Relaxed surfaces of Ti4W5TaN10 (Cm)

Miller indices refer to the conventional cell with roughly a = 7.5 Å, b = 2.9 Å, c = 18.6 Å, beta = 94.5°. A slab's termination, or an adsorbate's site, needn't be the most stable one. Unless it was free, the lattice is the bulk crystal's, which may come from another functional.

A (001) slab (10 N, 1 Ta, 4 Ti and 5 W atoms), relaxed in r2SCAN with the first 8 atoms held:
20
Lattice="2.86 0 0 -1.43 3.7461 0 0 0 31.8744" pbc="T T F"
W 0 1.251 12.935
N 1.43 2.819 13.241
Ti 0 3.317 14.808
N 0 1.199 15.11
W 1.43 1.689 16.624
N 0 3.262 16.927
Ti 0 0.021 18.475
N 1.43 1.629 18.805
Ti 0 2.45 7.494
N 0 0.344 7.752
W 1.43 0.807 9.243
N 0 2.384 9.542
Ti 1.43 2.877 11.128
N 1.43 0.759 11.422
Ta 0 2.107 20.348
N 1.43 3.72 20.712
W 1.43 0.449 22.282
N 0 2.055 22.582
W 1.43 2.626 24.094
N 1.43 0.372 24.356

A (10-3) slab (50 N, 5 Ta, 20 Ti and 25 W atoms), relaxed in r2SCAN with the first 40 atoms held:
100
Lattice="2.86 0 0 0 27.9931 0 0 0 25.726" pbc="T T F"
N 0 1.293 10.8
N 0 4.107 10.781
N 0 6.917 10.761
N 0 9.707 10.785
N 0 12.541 10.822
N 0 15.368 10.829
N 0 18.117 10.822
N 0 20.948 10.813
N 0 23.699 10.809
N 0 26.53 10.798
W 0 2.677 12.43
W 0 5.516 12.415
Ti 0 22.306 12.435
Ti 0 27.876 12.415
Ta 0 8.36 12.467
Ti 0 11.158 12.486
W 0 13.941 12.495
Ti 0 16.731 12.452
W 0 19.519 12.486
W 0 25.096 12.466
N 1.43 4.111 13.243
N 1.43 1.301 13.264
N 1.43 6.901 13.267
N 1.43 9.735 13.304
N 1.43 12.562 13.311
N 1.43 15.311 13.305
N 1.43 18.143 13.295
N 1.43 20.893 13.291
N 1.43 23.724 13.281
N 1.43 26.481 13.282
W 1.43 2.711 14.897
Ta 1.43 5.555 14.95
Ti 1.43 13.925 14.934
Ti 1.43 19.501 14.917
W 1.43 22.291 14.949
Ti 1.43 25.071 14.898
W 1.43 27.864 14.913
Ti 1.43 8.353 14.969
W 1.43 11.135 14.978
W 1.43 16.713 14.968
Ti 0 5.497 7.483
W 0 11.155 7.487
Ta 0 13.937 7.458
Ti 0 22.321 7.533
Ti 0 27.892 7.506
W 0 2.708 7.573
W 0 8.286 7.556
Ti 0 16.778 7.557
W 0 19.545 7.566
W 0 25.117 7.562
N 1.43 1.297 8.298
N 1.43 4.103 8.31
N 1.43 6.891 8.288
N 1.43 9.713 8.261
N 1.43 12.544 8.328
N 1.43 15.377 8.258
N 1.43 18.152 8.33
N 1.43 20.934 8.322
N 1.43 23.714 8.308
N 1.43 26.51 8.318
Ti 1.43 2.681 9.944
W 1.43 5.477 9.939
W 1.43 8.333 9.942
Ta 1.43 11.174 9.968
Ti 1.43 13.959 9.974
W 1.43 16.746 10.007
Ti 1.43 19.534 9.973
W 1.43 22.32 10.002
Ti 1.43 25.103 9.957
W 1.43 27.895 9.983
N 0 1.289 15.72
N 0 20.93 15.745
N 0 23.685 15.741
N 0 26.519 15.714
N 0 4.054 15.758
N 0 6.924 15.769
N 0 9.763 15.784
N 0 12.507 15.774
N 0 15.348 15.767
N 0 18.089 15.759
W 0 19.489 17.439
W 0 25.047 17.406
W 0 27.869 17.397
Ta 0 2.76 17.499
W 0 8.366 17.466
Ti 0 11.152 17.502
W 0 13.93 17.459
Ti 0 16.706 17.489
Ti 0 22.247 17.46
Ti 0 5.602 17.573
N 1.43 1.194 18.084
N 1.43 4.079 18.108
N 1.43 6.999 18.098
N 1.43 9.684 18.095
N 1.43 12.592 18.083
N 1.43 15.269 18.077
N 1.43 18.174 18.072
N 1.43 20.859 18.052
N 1.43 23.786 18.053
N 1.43 26.503 18.068

A (11-3) slab (50 N, 5 Ta, 20 Ti and 25 W atoms), relaxed in r2SCAN with the first 40 atoms held:
100
Lattice="4.0098 0 0 -0.4624 19.9996 0 0 0 25.6784" pbc="T T F"
W 3.038 0.986 10.794
Ti 0.97 2.979 10.789
Ta 2.916 4.99 10.78
W 0.863 7.053 10.754
W 2.86 9.073 10.761
Ti 0.795 11.078 10.754
W 2.772 13.033 10.779
Ti 0.695 15.045 10.764
W 2.677 17.006 10.789
Ti 0.597 19.018 10.772
N 2.07 0.015 12.437
N -0.012 1.975 12.44
N 1.962 3.999 12.437
N -0.088 6.047 12.418
N 1.849 8.054 12.406
N -0.182 10.049 12.417
N 1.798 12.048 12.426
N -0.284 14.019 12.425
N 1.704 16.035 12.43
N -0.379 17.998 12.432
W -0.157 8.052 13.232
W 1.84 10.072 13.24
Ti -0.224 12.076 13.232
Ti -0.325 16.044 13.242
Ti 0.039 0.017 13.25
W 2.018 1.985 13.272
Ti -0.05 3.978 13.268
Ta 1.896 5.988 13.258
W 1.752 14.032 13.258
W 1.657 18.005 13.267
N 1.05 1.014 14.915
N 2.978 2.974 14.918
N 0.942 4.998 14.915
N 2.902 7.045 14.896
N 0.829 9.053 14.885
N 2.808 11.048 14.895
N 0.778 13.047 14.904
N 2.706 15.017 14.903
N 0.684 17.034 14.909
N 2.611 18.996 14.91
N 1.946 4.121 7.585
N -0.113 6.115 7.608
N 1.854 8.014 7.623
N -0.183 10.021 7.635
N 2.037 -0.001 7.68
N 0.006 1.984 7.652
N 1.772 12.027 7.653
N -0.279 14.024 7.665
N 1.672 16.018 7.665
N -0.372 18.017 7.672
Ti 1.996 1.939 8.209
Ta -0.063 3.964 8.199
Ti 1.819 10.102 8.178
Ti 1.718 14.068 8.197
Ti 1.626 18.013 8.209
W 1.897 6.029 8.257
W -0.137 8.101 8.27
W -0.232 12.075 8.291
W -0.324 16.033 8.31
W -0.416 19.987 8.307
N 0.929 5.051 9.942
N 1.003 0.973 9.975
N 2.991 3.01 9.952
N 2.877 7.063 9.953
N 0.821 9.034 9.951
N 2.828 11.05 9.963
N 0.726 13.008 9.966
N 2.734 15.045 9.972
N 0.633 16.991 9.975
N 2.641 19.029 9.98
Ti 3.026 1.01 15.72
W 0.997 2.975 15.749
Ti 2.939 4.973 15.74
W 2.838 9.04 15.725
W 0.825 11.082 15.718
Ti 2.764 13.08 15.721
W 0.733 15.028 15.732
Ti 2.659 17.04 15.717
W 0.635 18.997 15.742
Ta 0.875 6.987 15.776
N 0.025 1.994 17.377
N 1.957 3.958 17.401
N -0.073 6.01 17.446
N 1.907 8.026 17.407
N -0.175 10.05 17.38
N 1.76 12.071 17.368
N -0.256 14.057 17.371
N 1.683 16.021 17.382
N -0.347 18.024 17.382
N 1.59 19.988 17.387
W 0.06 0.001 18.136
W 1.833 10.066 18.095
W -0.222 12.049 18.119
W -0.304 16.017 18.123
Ti 2.022 1.969 18.189
W -0.044 3.976 18.154
Ti 1.98 5.904 18.194
Ti 1.69 14.083 18.209
Ti 1.623 18.028 18.19
Ta -0.137 8.078 18.272

A (20-3) slab (40 N, 4 Ta, 16 Ti and 20 W atoms), relaxed in r2SCAN with the first 41 atoms held:
80
Lattice="2.86 0 0 1.43 20.9449 0 0 0 30.0653" pbc="T T F"
Ti 2.86 19.215 11.749
N 1.43 20.821 12.02
W 2.86 4.344 12.093
N 1.43 5.915 12.358
Ti 1.43 10.391 12.374
N 2.86 12.018 12.662
Ta 2.86 16.593 12.726
N 1.43 18.176 13.019
Ti 2.86 1.727 13.053
N 1.43 3.346 13.339
W 1.43 7.811 13.41
N 2.86 9.395 13.68
W 2.86 13.916 13.688
N 1.43 15.514 13.992
W 1.43 20.079 14.085
N 1.43 0.703 14.354
Ti 1.43 5.192 14.372
N 2.86 6.818 14.658
W 2.86 11.268 14.712
N 1.43 12.898 14.962
Ti 1.43 17.475 15.066
N 2.86 19.081 15.338
W 1.43 2.605 15.411
N 2.86 4.176 15.675
Ti 2.86 8.651 15.691
N 1.43 10.278 15.98
Ta 1.43 14.853 16.043
N 2.86 16.436 16.337
Ti 2.86 20.932 16.371
N 2.86 1.606 16.657
W 2.86 6.071 16.727
N 1.43 7.655 16.997
W 1.43 12.177 17.005
N 2.86 13.774 17.31
W 2.86 18.339 17.403
Ti 2.86 3.452 17.69
N 1.43 19.908 17.672
N 1.43 5.079 17.976
W 1.43 9.528 18.03
N 2.86 11.158 18.279
Ti 2.86 15.736 18.384
W 2.86 2.782 7.596
N 1.43 4.205 7.82
Ti 2.86 0.085 8.49
N 1.43 1.635 8.698
W 1.43 6.128 8.868
N 2.86 7.582 9.09
Ta 1.43 18.306 9.377
N 2.86 19.947 9.636
Ti 1.43 3.488 9.799
N 2.86 5.09 10.077
W 2.86 9.57 10.163
N 1.43 11.042 10.409
W 1.43 15.696 10.443
N 2.86 17.305 10.694
W 1.43 0.876 10.771
N 2.86 2.437 11.062
Ti 2.86 6.939 11.075
N 1.43 8.547 11.369
W 1.43 12.992 11.362
N 2.86 14.571 11.628
N 1.43 17.418 18.647
W 2.86 0.866 18.714
N 1.43 2.434 18.987
Ti 1.43 6.918 18.996
N 2.86 8.553 19.259
Ta 2.86 13.13 19.4
N 1.43 14.6 19.463
Ti 1.43 19.236 19.61
N 2.86 20.847 19.941
W 1.43 4.331 20.012
N 2.86 5.92 20.248
W 2.86 10.416 20.344
N 1.43 11.903 20.522
Ti 1.43 1.759 20.937
N 2.86 3.38 21.255
W 2.86 7.795 21.337
N 1.43 9.364 21.48
Ti 2.86 5.252 22.207
N 1.43 6.734 22.372
